Relaxed structures from a DFT study of BF3 adsorbed on Si0.5Ge0.5(100)-(2×1), with one Cl on each dimer atom

They can include metastable forms and reference structures, such as a clean host or a free molecule. Learned potentials proposed many of the starting structures, and made any amorphous part.

A slab (BCl8F3Ge28H16Si28), relaxed in r2SCAN+rVV10 with the first 32 atoms held:
84
Lattice="11.0667 0 0 0 11.0667 0 0 0 28" pbc="T T F"
H 3.596 0.844 5.008
H 9.13 0.837 5.006
H 4.705 1.918 5.013
H 10.255 1.961 5.027
H 0.814 3.579 5.035
H 6.37 3.603 5.013
H 1.926 4.693 5.019
H 7.489 4.716 5.039
H 9.122 6.337 5.039
H 3.593 6.367 5
H 4.722 7.495 5.027
H 10.248 7.492 5.04
H 0.82 9.111 5.042
H 6.348 9.117 5.04
H 1.931 10.231 5.012
H 7.464 10.232 5.009
Ge 2.767 0 5.954
Ge 8.3 0 5.954
Si 0 2.767 5.954
Ge 5.533 2.767 5.954
Ge 2.767 5.533 5.954
Si 8.3 5.533 5.954
Si 0 8.3 5.954
Si 5.533 8.3 5.954
Si 1.383 1.383 7.337
Ge 6.917 1.383 7.337
Si 4.15 4.15 7.337
Ge 9.683 4.15 7.337
Si 1.383 6.917 7.337
Si 6.917 6.917 7.337
Ge 4.15 9.683 7.337
Ge 9.683 9.683 7.337
Si 2.725 2.805 8.668
Si 0.047 5.513 8.697
Ge 5.536 5.533 8.717
Ge 2.753 8.28 8.735
Si 8.259 8.301 8.682
Si 5.546 11.048 8.71
Ge 0.002 0.043 8.757
Ge 8.332 2.742 8.779
Ge 4.114 1.383 9.986
Ge 9.66 6.897 9.986
Si 1.366 4.126 10.121
Si 6.936 4.162 10.059
Si 1.401 9.701 10.06
Si 9.715 1.401 10.216
Ge 4.162 6.923 10.209
Ge 6.905 9.665 10.156
Ge 5.537 2.774 11.367
Si 8.28 5.538 11.37
Ge 11.056 8.319 11.366
Si 2.769 11.057 11.375
Si 0.035 2.765 11.566
Ge 2.728 5.492 11.591
Si 5.537 8.308 11.628
Ge 8.337 11.061 11.613
Si 1.434 1.295 12.825
Si 6.968 6.843 12.841
Si 4.103 9.769 12.845
Ge 6.833 1.415 12.926
Ge 4.22 4.099 12.932
Ge 9.652 4.228 12.86
Ge 1.296 6.964 12.922
Si 9.778 9.631 12.892
Si 5.014 0.447 14.128
Ge 3.269 2.184 14.111
Ge 7.762 3.324 14.132
Si 6.04 5.093 14.123
Ge 8.816 7.777 14.072
Ge 2.254 8.878 14.096
Si 0.482 10.607 14.085
Si 10.55 6.031 14.151
Cl 11.034 0.073 15.992
Cl 5.561 5.619 16.04
Cl 5.497 11.013 16.05
Cl 2.715 2.688 16.138
Cl 10.998 5.525 16.077
Cl 8.185 8.344 16.078
Cl 2.801 8.379 16.124
Cl 8.272 2.846 16.175
F 11.062 8.363 17.886
B 9.927 8.243 18.537
F 9.478 7.052 18.858
F 9.279 9.316 18.928
